Relaxed structures: Fm-3m Cu(111) on P42/mnm TiO2(110)

14 cells of Cu(111) on 4 of TiO2(110), with [2-31] along [1-10]; the film is strained by +2.3% and −2.9% in the plane and +0.3% along its normal. The learned potential PET-MAD placed the film on the substrate, for up to three pairs of terminations. DFT then relaxed up to 6 Å on each side of the interface, with the rest of the substrate held and the rest of the film rigid, and the same atoms of each slab alone.

The interface (Cu84O96Ti48), relaxed in r2SCAN+rVV10:
228
Lattice="0 6.4877 0 -11.8296 0 0 0 0 44.8" pbc="T T F"
O -11.819 6.484 7.115
O -8.862 6.484 7.115
O -5.905 6.484 7.115
O -2.947 6.484 7.115
Ti -10.333 0.003 8.177
Ti -7.375 0.003 8.177
Ti -4.418 0.003 8.177
Ti -1.461 0.003 8.177
O -10.346 2.026 8.243
O -7.389 2.026 8.243
O -4.431 2.026 8.243
O -1.474 2.026 8.243
O -10.345 4.46 8.249
O -7.387 4.46 8.249
O -4.43 4.46 8.249
O -1.473 4.46 8.249
Ti -11.826 3.245 8.571
Ti -8.869 3.245 8.571
Ti -5.911 3.245 8.571
Ti -2.954 3.245 8.571
O -8.872 0.003 9.654
O -5.915 0.003 9.654
O -2.957 0.003 9.654
O 0 0.003 9.654
O -8.872 3.242 10.368
O -5.915 3.242 10.368
O -2.957 3.242 10.368
O 0 3.242 10.368
Ti -11.818 6.487 11.506
Ti -8.861 6.487 11.506
Ti -5.903 6.487 11.506
Ti -2.946 6.487 11.506
O -10.351 1.298 11.615
O -7.394 1.298 11.615
O -4.436 1.298 11.615
O -1.479 1.298 11.615
O -10.352 5.187 11.614
O -7.394 5.187 11.614
O -4.437 5.187 11.614
O -1.48 5.187 11.614
Ti -10.351 3.243 11.726
Ti -7.394 3.243 11.726
Ti -4.437 3.243 11.726
Ti -1.479 3.243 11.726
O -8.872 3.244 12.902
O -5.915 3.244 12.902
O -2.957 3.244 12.902
O 0 3.244 12.902
O -8.872 0 13.606
O -5.915 0 13.606
O -2.957 0 13.606
O 0 0 13.606
Ti -10.351 0 14.876
Ti -7.394 0 14.876
Ti -4.436 0 14.876
Ti -1.479 0 14.876
O -10.351 1.974 14.876
O -7.394 1.974 14.876
O -4.436 1.974 14.876
O -1.479 1.974 14.876
Ti -8.872 3.244 14.876
Ti -5.915 3.244 14.876
Ti -2.957 3.244 14.876
Ti 0 3.244 14.876
O -10.351 4.514 14.876
O -7.394 4.514 14.876
O -4.436 4.514 14.876
O -1.479 4.514 14.876
O -8.872 0 16.146
O -5.915 0 16.146
O -2.957 0 16.146
O 0 0 16.146
O -8.872 3.244 16.85
O -5.915 3.244 16.85
O -2.957 3.244 16.85
O 0 3.244 16.85
Ti -8.872 0 18.12
Ti -5.915 0 18.12
Ti -2.957 0 18.12
Ti 0 0 18.12
O -10.351 1.27 18.12
O -7.394 1.27 18.12
O -4.436 1.27 18.12
O -1.479 1.27 18.12
Ti -10.351 3.244 18.12
Ti -7.394 3.244 18.12
Ti -4.436 3.244 18.12
Ti -1.479 3.244 18.12
O -10.351 5.218 18.12
O -7.394 5.218 18.12
O -4.436 5.218 18.12
O -1.479 5.218 18.12
O -8.872 3.244 19.39
O -5.915 3.244 19.39
O -2.957 3.244 19.39
O 0 3.244 19.39
O -8.872 0 20.094
O -5.915 0 20.094
O -2.957 0 20.094
O 0 0 20.094
Ti -10.359 0.027 21.312
Ti -7.401 0.012 21.303
Ti -4.44 0.006 21.306
Ti -1.483 0.02 21.31
O -10.348 1.961 21.378
O -7.395 1.962 21.378
O -4.433 1.96 21.369
O -1.472 1.959 21.37
Ti -5.926 3.245 21.36
Ti -2.968 3.25 21.361
Ti -8.884 3.264 21.362
Ti -0.011 3.264 21.361
O -10.353 4.526 21.371
O -7.391 4.527 21.371
O -4.428 4.526 21.379
O -1.476 4.524 21.379
O -11.828 0.001 22.676
O -5.913 0.001 22.659
O -2.951 0.01 22.668
O -8.876 6.479 22.667
O -5.911 3.242 23.336
O -2.943 3.219 23.347
O -8.883 3.267 23.346
O -11.828 3.244 23.355
Ti -8.868 0.008 24.493
Ti -5.915 -0.001 24.481
Ti 0.001 0.003 24.505
Ti -2.961 6.482 24.495
Ti -10.354 3.247 24.642
Ti -7.395 3.247 24.621
Ti -4.435 3.241 24.623
Ti -1.476 3.245 24.641
O -4.435 1.246 24.749
O -10.354 1.254 24.724
O -7.385 1.25 24.697
O -7.392 5.243 24.74
O -4.44 5.239 24.693
O -1.47 5.238 24.727
O -1.489 1.249 24.775
O -10.339 5.243 24.774
O -11.827 3.244 25.904
O -8.843 3.171 25.896
O -5.913 3.251 25.888
O -2.98 3.325 25.9
Cu -4.647 0.223 27.527
Cu -8.889 1.659 27.512
Cu -6.303 2.083 27.534
Cu -5.559 4.455 27.523
Cu -2.972 4.882 27.502
Cu -7.209 6.308 27.529
Cu -2.106 0.658 27.567
Cu -11.413 1.146 27.605
Cu -3.737 2.505 27.593
Cu -1.233 2.996 27.633
Cu -10.626 3.534 27.636
Cu -8.123 4.024 27.59
Cu -0.438 5.392 27.594
Cu -9.741 5.874 27.566
Cu -0.738 0.319 29.625
Cu -10.011 0.803 29.603
Cu -7.492 1.265 29.561
Cu -4.958 1.708 29.576
Cu -2.421 2.16 29.617
Cu -11.722 2.629 29.644
Cu -9.201 3.102 29.604
Cu -6.669 3.56 29.571
Cu -4.137 4.015 29.564
Cu -1.599 4.479 29.599
Cu -10.876 4.961 29.622
Cu -8.34 5.419 29.594
Cu -5.813 5.868 29.558
Cu -3.278 6.322 29.569
Cu -8.648 0.385 31.63
Cu -6.126 0.841 31.618
Cu -3.599 1.302 31.634
Cu -7.813 2.702 31.64
Cu -5.287 3.161 31.638
Cu -2.761 3.627 31.648
Cu -6.965 5.017 31.634
Cu -4.442 5.478 31.623
Cu -1.91 5.944 31.636
Cu -11.188 6.413 31.642
Cu -1.061 1.774 31.661
Cu -10.345 2.242 31.66
Cu -0.218 4.098 31.658
Cu -9.5 4.559 31.653
Cu -4.758 0.444 33.691
Cu -2.223 0.907 33.691
Cu -11.518 1.37 33.691
Cu -8.983 1.834 33.691
Cu -6.448 2.297 33.691
Cu -3.913 2.76 33.691
Cu -1.378 3.224 33.691
Cu -10.673 3.687 33.691
Cu -8.138 4.151 33.691
Cu -5.603 4.614 33.691
Cu -3.068 5.077 33.691
Cu -0.533 5.541 33.691
Cu -9.828 6.004 33.691
Cu -7.293 6.468 33.691
Cu -3.375 0.008 35.725
Cu -0.84 0.472 35.725
Cu -10.134 0.935 35.725
Cu -7.6 1.398 35.725
Cu -5.065 1.862 35.725
Cu -2.53 2.325 35.725
Cu -11.824 2.789 35.725
Cu -9.29 3.252 35.725
Cu -6.755 3.715 35.725
Cu -4.22 4.179 35.725
Cu -1.685 4.642 35.725
Cu -10.979 5.106 35.725
Cu -8.444 5.569 35.725
Cu -5.91 6.032 35.725
Cu -11.282 0.044 37.752
Cu -8.747 0.507 37.752
Cu -6.212 0.971 37.752
Cu -3.677 1.434 37.752
Cu -1.142 1.897 37.752
Cu -10.437 2.361 37.752
Cu -7.902 2.824 37.752
Cu -5.367 3.288 37.752
Cu -2.832 3.751 37.752
Cu -0.297 4.214 37.752
Cu -9.592 4.678 37.752
Cu -7.057 5.141 37.752
Cu -4.522 5.605 37.752
Cu -1.987 6.068 37.752

The strained slab of Fm-3m Cu(111) alone (Cu84), relaxed in r2SCAN+rVV10:
84
Lattice="0 6.4877 0 -11.8296 0 0 0 0 24" pbc="T T F"
Cu -4.649 0.282 6.918
Cu -2.114 0.746 6.918
Cu -11.408 1.209 6.918
Cu -8.873 1.673 6.918
Cu -6.338 2.136 6.918
Cu -3.804 2.599 6.918
Cu -1.269 3.063 6.918
Cu -10.563 3.526 6.918
Cu -8.028 3.99 6.918
Cu -5.494 4.453 6.918
Cu -2.959 4.916 6.918
Cu -0.424 5.38 6.918
Cu -9.718 5.843 6.918
Cu -7.183 6.307 6.918
Cu -0.738 0.336 8.949
Cu -10.032 0.8 8.949
Cu -7.497 1.263 8.949
Cu -4.962 1.727 8.949
Cu -2.427 2.19 8.949
Cu -11.722 2.653 8.949
Cu -9.187 3.117 8.949
Cu -6.652 3.58 8.949
Cu -4.117 4.044 8.949
Cu -1.583 4.507 8.949
Cu -10.877 4.97 8.949
Cu -8.342 5.434 8.949
Cu -5.807 5.897 8.949
Cu -3.272 6.361 8.949
Cu -8.655 0.391 10.985
Cu -6.12 0.854 10.985
Cu -3.585 1.318 10.985
Cu -1.05 1.781 10.985
Cu -10.344 2.244 10.985
Cu -7.81 2.708 10.985
Cu -5.275 3.171 10.985
Cu -2.74 3.635 10.985
Cu -0.205 4.098 10.985
Cu -9.499 4.561 10.985
Cu -6.965 5.025 10.985
Cu -4.43 5.488 10.985
Cu -1.895 5.952 10.985
Cu -11.19 6.415 10.985
Cu -4.739 0.444 13.02
Cu -2.204 0.907 13.02
Cu -11.499 1.371 13.02
Cu -8.964 1.834 13.02
Cu -6.429 2.297 13.02
Cu -3.894 2.761 13.02
Cu -1.359 3.224 13.02
Cu -10.654 3.688 13.02
Cu -8.119 4.151 13.02
Cu -5.584 4.614 13.02
Cu -3.049 5.078 13.02
Cu -0.514 5.541 13.02
Cu -9.809 6.005 13.02
Cu -7.274 6.468 13.02
Cu -3.356 0.008 15.055
Cu -0.821 0.472 15.055
Cu -10.116 0.935 15.055
Cu -7.581 1.399 15.055
Cu -5.046 1.862 15.055
Cu -2.511 2.325 15.055
Cu -11.806 2.789 15.055
Cu -9.271 3.252 15.055
Cu -6.736 3.716 15.055
Cu -4.201 4.179 15.055
Cu -1.666 4.642 15.055
Cu -10.96 5.106 15.055
Cu -8.426 5.569 15.055
Cu -5.891 6.033 15.055
Cu -11.263 0.044 17.082
Cu -8.728 0.507 17.082
Cu -6.193 0.971 17.082
Cu -3.658 1.434 17.082
Cu -1.123 1.898 17.082
Cu -10.418 2.361 17.082
Cu -7.883 2.824 17.082
Cu -5.348 3.288 17.082
Cu -2.813 3.751 17.082
Cu -0.278 4.215 17.082
Cu -9.573 4.678 17.082
Cu -7.038 5.141 17.082
Cu -4.503 5.605 17.082
Cu -1.968 6.068 17.082
